Relaxed structures: amorphous Y55Hf45 oxynitride with 27% N

A learned potential made each cell by melting and quenching, and DFT then relaxed it at 0 K.

A cell of the glass, with its volume free (Hf18N16O45Y22), relaxed in r2SCAN+rVV10:
101
Lattice="11.3056 0 0 0 11.3056 0 0 0 11.3056" pbc="T T T"
O 2.041 4.106 0.029
Y 11.204 4.554 0.006
O 5.228 8.645 0.156
Y 0.54 9.927 0.279
O 10.866 0.891 0.365
Hf 8.825 0.24 0.494
Y 6.018 6.406 0.649
O 6.982 10.723 0.638
O 10.598 6.414 0.812
O 1.885 7.873 1.094
O 8.497 1.972 1.45
Y 4.08 0.815 1.593
Y 6.627 3.019 1.602
N 7.906 8.011 1.62
N 11.224 3.536 1.988
Hf 6.385 9.244 1.97
O 6.982 5.113 2.052
O 4.281 3.092 2.214
Y 2.194 3.752 2.193
O 11.174 9.073 2.189
Hf 0.35 7.122 2.328
Hf 10.953 1.599 2.362
O 9.489 11.087 2.434
N 1.737 1.27 2.559
O 5.911 1.082 2.668
O 5.4 7.584 2.83
O 3.758 10.345 2.907
Hf 9.344 9.037 3.056
N 1.447 5.693 3.38
N 9.905 6.971 3.633
Y 7.891 0.853 3.738
Y 7.209 6.423 3.74
N 7.403 9.769 3.657
Y 10.468 4.437 3.909
O 7.136 2.936 4.014
Hf 2.362 0.101 4.105
Y 3.71 8.397 4.085
N 9.95 2.062 4.21
Y 4.976 2.971 4.373
O 1.706 9.488 4.573
O 10.112 9.299 4.943
O 5.971 5.112 4.985
O 3.706 1.23 5.106
Hf 1.869 5.613 5.352
O 3.242 4.097 5.465
Hf 6.923 9.467 5.548
O 0.473 3.706 5.629
O 9.184 5.212 5.6
N 1.063 0.616 5.737
Hf 9.859 7.277 5.763
N 4.887 9.448 5.777
N 3.342 6.929 5.877
N 7.238 0.135 6.02
Hf 10.725 1.843 6.038
Y 7.575 3.774 5.986
N 7.822 7.684 6.149
Hf 0.434 9.973 6.074
N 0.365 6.376 6.557
Y 5.016 0.348 6.734
Y 2.393 2.475 6.692
O 5.482 2.732 6.665
Y 4.823 5.238 6.824
O 10.044 0.107 7.229
Hf 3.875 8.326 7.323
O 10.604 8.627 7.304
N 9.027 2.691 7.395
N 1.882 9.319 7.517
Hf 8.144 0.916 7.673
Y 10.677 4.616 7.654
O 6.87 5.021 7.763
O 0.559 2.606 7.909
O 5.394 7.172 7.98
Hf 7.428 7.092 8.094
O 3.296 1.125 8.158
Hf 0.84 7.508 8.332
O 3.614 4.104 8.507
O 9.257 6.179 8.455
O 4.412 9.997 8.529
O 6.313 0.814 8.608
Y 9.861 9.828 8.932
Hf 2.467 10.725 8.899
O 7.786 8.891 9.12
N 2.793 7.324 9.195
O 0.799 5.5 9.271
Y 4.919 2.353 9.361
Y 10.753 1.639 9.465
Y 7.906 4.317 9.517
O 0.534 11.035 9.452
O 8.802 0.51 9.675
Hf 2.755 5.288 9.836
O 9.922 3.625 9.935
O 11.173 8.278 9.928
Y 6.002 10.354 10.015
O 7.42 6.312 10.325
O 6.295 3.466 10.692
O 4.622 0.789 10.813
O 2.634 9.996 10.781
Y 9.112 7.608 11.028
Hf 3.309 8.067 11.05
O 9.639 9.757 11.218
O 3.976 6.09 11.287

A cell of the glass, with its volume free (Hf18N17O45Y23), relaxed in r2SCAN+rVV10:
103
Lattice="11.2975 0 0 0 11.2975 0 0 0 11.2975" pbc="T T T"
O 3.689 7.97 0.152
O 5.908 10.496 0.167
Y 9.284 3.627 0.338
O 0.762 7.338 0.309
O 0.78 10.784 0.268
N 2.501 4.826 0.499
O 6.007 5.406 0.515
N 4.335 1.953 0.613
O 1.568 2.21 0.765
O 9.698 5.82 0.898
O 3.344 10.575 1.023
Y 7.966 10.641 1.123
Y 7.791 6.839 1.461
Hf 6.263 3.358 1.619
Y 4.306 6.221 1.634
Y 0.494 5.622 1.741
Y 1.759 8.957 1.697
Hf 5.058 0.28 1.799
Hf 3.064 3.215 1.783
O 10.495 3.259 1.954
O 8.75 8.83 2.065
O 9.692 0.115 2.213
N 6.773 1.445 2.176
O 7.834 4.401 2.317
Y 0.29 1.437 2.473
O 6.292 10.117 2.732
N 4.718 4.056 2.803
O 2.322 6.389 2.893
N 5.958 7.127 2.948
O 11.22 7.92 3.019
O 0.774 10.515 3.09
Hf 10.1 9.751 3.257
N 2.216 2.461 3.51
N 3.28 8.923 3.569
O 4.452 0.48 3.753
Y 9.278 3.635 3.821
O 11.097 5.087 3.879
Hf 5.286 8.792 3.863
Y 7.045 0.356 4.295
O 10.817 2.181 4.472
Y 2.468 10.912 4.513
Y 4.288 2.548 4.618
Y 6.216 5.773 4.744
Hf 10.903 6.896 4.722
Hf 2.732 7.199 4.66
O 8.153 2.086 4.914
N 9.068 10.384 4.942
O 9.107 7.507 5.172
Y 1.122 3.505 5.264
O 4.612 7.304 5.431
O 6.219 9.703 5.51
O 8.011 4.654 5.552
N 1.106 7.871 5.728
O 5.368 4.095 5.829
O 2.503 5.359 5.847
O 0.884 0.029 6.001
O 5.888 1.362 6.036
Y 10.133 0.897 6.096
Hf 8.076 9.085 6.189
O 2.927 2.554 6.358
Hf 7.109 2.957 6.465
O 10.879 5.572 6.502
O 6.866 7.118 6.561
O 3.276 10.575 6.566
Y 8.805 6.109 7.036
O 0.215 2.573 7.215
Y 5.27 10.884 7.337
Hf 1.332 6.288 7.354
Y 1.47 9.382 7.487
N 8.723 2.289 7.554
Y 3.89 4.197 7.58
Hf 4.922 7.527 7.57
O 7.714 10.52 7.626
Y 1.93 1.118 7.721
O 8.96 8.178 7.901
N 2.945 7.673 7.961
O 6.015 3.418 8.383
O 11.272 10.846 8.379
Hf 10.18 3.213 8.61
O 5.042 5.907 8.657
N 2.023 4.965 8.75
O 0.422 7.441 8.796
N 5.674 8.989 8.81
O 8.939 4.956 8.957
Y 7.954 0.924 9.109
O 5.79 0.716 9.165
O 3.393 2.693 9.253
Hf 7.776 8.954 9.336
N 3.167 10.831 9.437
O 1.079 1.614 9.717
Y 6.769 5.31 9.807
Hf 5.211 2.332 9.991
N 9.712 1.924 10.141
Y 2.333 6.816 10.122
Hf 10.737 0.1 10.168
Y 10.186 6.717 10.242
Hf 1.691 3.634 10.266
N 8.865 10.431 10.32
O 11.082 4.36 10.362
Hf 4.465 9.59 10.418
N 7.909 7.291 10.494
O 6.953 3.105 10.888
Hf 2.436 0.584 11.04

A cell of the glass, with its volume free (Hf18N16O45Y22), relaxed in r2SCAN+rVV10:
101
Lattice="11.1812 0 0 0 11.1812 0 0 0 11.1812" pbc="T T T"
O 3.952 10.144 0.229
Y 8.586 4.418 0.334
Hf 0.276 2.99 0.541
Y 5.53 6.005 0.561
Hf 0.829 6.229 0.58
N 3.065 6.413 0.556
Y 9.252 10.905 0.731
O 6.07 1.037 1.262
Hf 3.076 8.301 1.301
Y 8.921 7.588 1.416
O 1.079 1.391 1.458
O 4.55 4.023 1.506
N 1.197 4.462 1.539
O 7.581 9.602 1.536
O 9.746 3.107 1.632
Hf 5.625 10.28 1.635
N 5.073 8.158 1.718
O 7.581 5.736 1.925
O 1.605 9.822 1.868
N 10.971 7.04 2.202
O 9.883 9.377 2.577
Y 4.884 2.2 2.775
Y 3.091 5.144 2.768
O 4.104 0.122 2.88
O 8.676 0.488 2.937
N 2.5 7.527 3.139
Hf 0.557 8.725 3.247
Y 1.936 0.445 3.342
Y 9.573 2.297 3.621
O 6.138 9.975 3.598
O 2.766 2.606 3.686
Hf 8.207 9.91 3.705
Hf 5.24 7.882 3.758
Y 11.166 5.645 3.907
Y 7.259 5.482 4.237
N 4.88 5.853 4.198
O 7.309 7.801 4.163
O 0.309 1.333 4.556
O 10.889 3.717 4.741
O 5.342 1.939 4.834
O 1.252 9.988 4.793
N 7.953 3.324 4.861
N 2.182 5.054 4.872
O 9.266 5.964 5.102
O 0.447 7.488 5.097
Y 5.018 10.966 5.141
Hf 1.545 3.021 5.245
Hf 2.465 7.132 5.186
N 4.089 8.703 5.282
O 9.444 9.676 5.287
O 7.192 0.189 5.864
O 3.041 0.679 6.033
Hf 4.238 4.924 6.088
Hf 6.816 2.261 6.222
Y 10.767 0.02 6.256
Y 9.467 7.759 6.291
Y 9.46 4.144 6.479
O 6.152 5.782 6.568
Y 2.582 9.951 6.768
N 3.418 6.525 7.014
O 2.566 3.348 7.078
O 5.267 3.44 7.124
Y 5.394 7.801 7.066
N 10.983 2.116 7.341
O 0.13 4.927 7.359
O 5.073 10.053 7.388
N 7.596 8.526 7.654
O 0.595 9.835 7.667
N 8.041 2.949 7.839
Hf 7.278 10.573 7.794
Y 3.932 1.729 7.914
O 9.183 11.135 8.022
O 6.03 1.136 8.068
O 8.643 5.77 8.205
Hf 0.958 3.379 8.423
O 10.336 7.651 8.414
Y 6.606 4.728 8.578
Hf 9.428 1.908 8.824
O 2.955 10.929 8.86
Hf 10.581 5.609 9.182
O 4.597 8.097 9.197
Y 2.953 6.65 9.26
Hf 8.36 7.613 9.301
Hf 11.147 9.252 9.496
Hf 4.662 9.993 9.468
O 4.549 5.16 9.68
N 1.333 5.172 9.825
O 6.546 10.482 9.847
N 10.28 3.547 9.874
O 4.198 1.954 10.135
O 1.631 2.386 10.148
O 7.007 6.624 10.306
Y 6.399 1.68 10.376
O 1.449 8.271 10.396
O 11.18 10.964 10.52
O 8.581 1.298 10.601
O 6.758 3.827 10.634
O 9.308 8.994 10.557
Y 3.281 3.866 10.861
Y 2.076 0.295 10.974
N 9.887 6.292 10.966

A cell of the glass, with its volume free (Hf18N17O42Y21), relaxed in r2SCAN+rVV10:
98
Lattice="11.0759 0 0 0 11.0759 0 0 0 11.0759" pbc="T T T"
Hf 9.46 1.112 0.165
Hf 10.926 6.003 0.274
N 1.482 7.231 0.282
O 7.533 4.638 0.477
O 4.674 4.814 0.453
N 10.672 10.043 0.504
O 1.747 4.247 0.622
O 4.225 7.62 0.585
N 7.236 7.714 0.754
N 2.51 10.049 1.018
Hf 8.968 8.723 1.115
N 0.224 1.511 1.282
O 5.312 10.462 1.293
Hf 3.862 0.924 1.539
O 10.276 4.381 1.507
O 5.498 2.106 1.657
Y 6.032 6.01 1.693
Hf 0.924 8.79 1.724
N 8.573 1.747 1.848
Y 2.773 5.851 1.822
O 10.396 7.423 2.054
Hf 1.006 3.125 2.181
Hf 8.526 3.734 2.254
Y 6.933 0.43 2.454
Y 4.083 9.022 2.588
O 2.972 2.405 2.723
N 8.372 9.771 2.823
O 2.276 7.719 2.996
O 6.877 4.542 3.133
Y 10.334 0.276 3.199
O 1.14 4.944 3.345
O 4.32 5.368 3.297
O 5.726 7.645 3.355
O 0.415 9.56 3.515
N 4.042 11.062 3.602
Y 5.05 3.271 3.717
O 0.77 1.991 4.012
O 9.343 3.414 4.141
Hf 7.516 8.398 4.097
O 6.807 1.79 4.334
Y 0.356 7.318 4.352
Hf 2.58 1.059 4.564
Hf 5.065 6.429 4.93
O 9.306 7.964 4.972
O 9.56 0.511 5.234
Y 0.305 3.867 5.161
Hf 8.45 2.211 5.542
N 6.812 9.581 5.468
Y 5.545 0.366 5.615
N 3.912 2.134 5.598
O 4.965 4.66 5.939
N 6.91 6.639 5.87
O 10.544 5.667 6.044
O 4.084 7.754 5.955
O 1.71 11.02 6.034
O 2.036 4.579 6.319
O 1.093 7.741 6.303
Y 8.781 9.997 6.491
Hf 8.91 6.662 6.551
O 10.379 2.609 6.788
O 7.784 3.53 6.843
O 7.425 0.857 6.94
Y 2.537 9.121 6.952
Hf 3.577 3.528 7.123
O 4.4 10.408 7.093
Hf 6.442 4.965 7.427
Y 5.763 8.48 7.387
Y 0.483 0.891 7.602
O 9.483 8.168 7.643
Y 1.18 6.001 7.733
O 2.382 2.091 8.133
O 8.471 5.47 8.186
O 9.672 10.935 8.364
Y 9.484 3.518 8.57
N 5.168 3.797 8.578
O 7.19 9.59 8.615
N 5.999 6.617 8.722
O 2.668 7.4 8.677
O 2.583 4.599 8.828
Y 3.838 0.474 8.917
Hf 7.572 0.503 8.922
N 1.595 10.164 9.163
Y 10.502 9.102 9.368
O 4.399 9.392 9.446
O 0.041 4.777 9.557
O 0.126 1.866 9.678
Y 4.204 5.8 9.672
O 5.784 0.891 9.761
N 8.299 2.194 9.896
Hf 1.707 3.172 9.94
Y 7.809 6.369 10.105
Hf 2.798 8.585 10.356
N 9.733 7.344 10.495
Y 6.056 3.023 10.67
Y 6.135 9.31 10.713
N 2.905 1.616 10.849
Hf 1.273 0.244 11.007
O 8.107 10.571 10.979

A cell of the glass, with its volume free (Hf18N16O45Y22), relaxed in r2SCAN+rVV10:
101
Lattice="11.2795 0 0 0 11.2795 0 0 0 11.2795" pbc="T T T"
O 3.334 1.907 0.275
Y 5.445 7.79 0.266
Y 2.41 6 0.448
Hf 9.521 8.117 0.491
N 8.898 3.751 0.942
O 8.873 0.261 0.966
N 7.601 8.646 1.026
Hf 6.991 10.55 1.143
N 0.012 8.846 1.192
Hf 10.331 5.219 1.301
O 4.978 9.939 1.301
Hf 6.961 4.392 1.447
O 3.554 7.498 1.426
N 5.901 2.661 1.513
O 0.616 1.381 1.688
Hf 9.872 2.054 1.71
O 3.668 4.673 1.723
O 6.152 6.225 1.867
Hf 0.931 10.651 1.878
Hf 3.889 2.738 2.004
O 9.336 6.696 2.106
O 0.815 5.943 2.176
O 10.97 3.639 2.523
Y 4.05 6.329 3.142
Y 7.342 7.716 3.137
O 2.46 10.564 3.078
O 8.858 1.549 3.322
Y 11.167 7.889 3.324
O 10.903 10.604 3.342
N 6.893 10.771 3.258
O 4.394 1.308 3.359
Y 6.615 1.786 3.549
O 7.377 4.061 3.455
Y 4.649 10.211 3.559
O 2.507 3.243 3.74
Hf 8.959 10.748 3.837
Hf 0.853 4.587 3.901
O 5.234 8.033 4.121
N 9.113 8.633 4.106
Y 2.409 1.141 4.596
N 2.259 6.009 4.721
O 5.137 5.251 4.783
N 10.67 5.888 4.889
Hf 7.013 4.492 5.288
O 0.225 8.467 5.528
O 0.382 3.417 5.64
N 7.474 6.558 5.601
O 3.954 11.156 5.566
O 9.104 0.043 5.661
O 6.202 2.599 5.673
Hf 9.31 7.483 5.743
Y 3.408 4.44 5.892
Hf 5.485 7.144 6.031
O 1.135 0.239 6.106
O 8.633 3.559 6.117
Hf 1.108 6.816 6.265
Hf 10.256 4.575 6.512
O 2.952 2.442 6.618
Y 10.702 10.228 6.811
Y 8.265 1.522 6.997
Y 4.879 1.351 7.079
Y 2.831 10.057 7.141
N 4.79 8.572 7.221
O 8.934 8.759 7.246
O 2.335 7.91 7.302
O 6.703 0.187 7.432
Y 0.731 1.954 7.417
N 4.76 5.708 7.434
N 10.633 6.456 7.562
O 1.909 5.105 7.665
O 10.122 0.76 8.039
O 10.745 3.77 8.363
O 8.024 5.157 8.386
O 0.955 10.049 8.357
Y 6.032 9.765 8.585
O 4.111 11.154 8.586
Hf 3.686 7.258 8.669
O 5.068 2.96 8.766
Y 8.761 7.278 8.835
Hf 6.121 5.428 9.045
Y 3.15 3.838 9.076
O 1.931 1.953 9.177
Hf 0.392 5.639 9.203
O 8.008 2.024 9.291
N 6.512 7.362 9.451
N 1.724 7.015 9.812
Y 9.012 3.816 9.897
Y 9.149 0.264 10.015
O 4.044 8.808 10.001
O 9.729 9.148 10.021
O 4.169 5.68 10.135
Y 0.852 9.046 10.173
Y 6.126 2.12 10.448
N 6.39 11.157 10.531
O 1.34 4.112 10.715
O 6.789 4.322 10.67
N 10.103 6.17 10.667
O 10.496 1.932 10.801
Y 3.928 10.868 10.815
Hf 1.24 1.955 11.008
O 1.644 10.997 11.165

A cell of the glass, with its volume free (Hf18N16O45Y22), relaxed in r2SCAN+rVV10:
101
Lattice="11.2067 0 0 0 11.2067 0 0 0 11.2067" pbc="T T T"
Hf 8.013 8.363 0.18
O 0.928 10.719 0.231
Hf 10.454 3.359 0.345
O 7.512 6.325 0.264
Hf 9.96 10.741 0.281
N 10.011 8.575 0.437
Y 1.694 5.771 0.47
O 8.448 3.081 0.738
N 7.916 10.429 0.727
O 10.95 1.517 0.815
Y 4.312 3.347 0.764
N 1.838 7.945 1.192
O 3.7 10.023 1.266
N 2.612 1.705 1.513
N 11.014 4.828 1.541
N 5.692 1.561 1.606
O 4.655 7.332 1.664
Y 9.209 6.098 1.993
O 5.745 4.247 2.186
O 2.798 4.806 2.196
Hf 0.023 8.672 2.185
Hf 4.163 0.531 2.264
O 7.66 8.051 2.281
Y 0.924 0.453 2.443
Hf 3.263 8.5 2.518
N 10.133 10.556 2.56
Hf 8.153 10.003 2.731
Y 7.053 2.757 3.03
Y 1.139 3.625 3.088
Y 4.583 5.649 3.117
N 10.372 7.448 3.426
O 1.613 9.689 3.359
O 7.401 0.358 3.669
O 8.142 5.327 3.7
O 0.346 1.64 4.143
N 4.125 0.306 4.307
O 3.451 7.46 4.356
O 8.731 2.706 4.535
Y 7.636 7.46 4.454
O 5.817 9.165 4.479
O 8.668 9.33 4.712
Y 9.579 0.47 4.813
O 2.335 3.556 4.849
O 0.008 4.649 4.809
O 6.135 2.158 5.072
O 4.523 4.91 5.159
Hf 9.269 4.611 5.258
Hf 6.109 11.151 5.325
Y 2.226 10.718 5.436
Y 2.229 5.619 5.618
Y 10.485 8.328 5.604
Y 4.029 2.415 5.673
Hf 4.677 8.273 5.915
O 0 10.495 6.034
O 9.197 6.547 6.13
Y 0.738 2.657 6.213
O 6.279 7.041 6.153
O 7.324 4.51 6.349
N 7.925 0.41 6.356
O 2.322 1.283 6.533
Hf 7.636 2.444 6.501
O 0.876 7.168 6.788
N 9.747 3.087 6.885
Hf 5.511 5.201 6.922
N 3.161 9.332 6.95
O 5.889 9.551 7.141
O 5.051 0.809 7.168
O 3.731 6.547 7.151
O 1.395 4.421 7.326
N 4.523 3.578 7.642
O 9.323 9.086 7.675
Y 7.808 7.408 7.907
Y 10.881 5.651 8.183
Hf 2.349 7.752 8.191
Y 11.044 10.394 8.282
Y 7.644 10.618 8.344
Hf 4.357 10.251 8.497
N 7.532 2.279 8.612
Hf 9.675 2.168 8.708
Hf 5.306 2.135 8.825
O 6.191 5.895 8.807
O 0.468 1.474 8.858
Y 2.785 4.259 9.005
O 9.03 6.186 9.057
O 1.089 8.942 9.27
O 1.481 6.185 9.398
O 5.787 0.157 9.612
N 9.405 0.201 9.603
N 3.828 8.482 9.603
O 7.052 8.6 9.648
O 9.911 3.887 9.69
O 2.886 11.082 9.71
O 3.507 2.354 9.943
Y 7.673 4.609 10.009
O 5.949 3.205 10.471
Hf 1.783 1.454 10.611
Y 5.197 6.929 10.615
O 1.264 3.501 10.688
O 3.76 5.295 10.749
Hf 2.371 9.375 10.841
Y 7.109 1.265 11.161
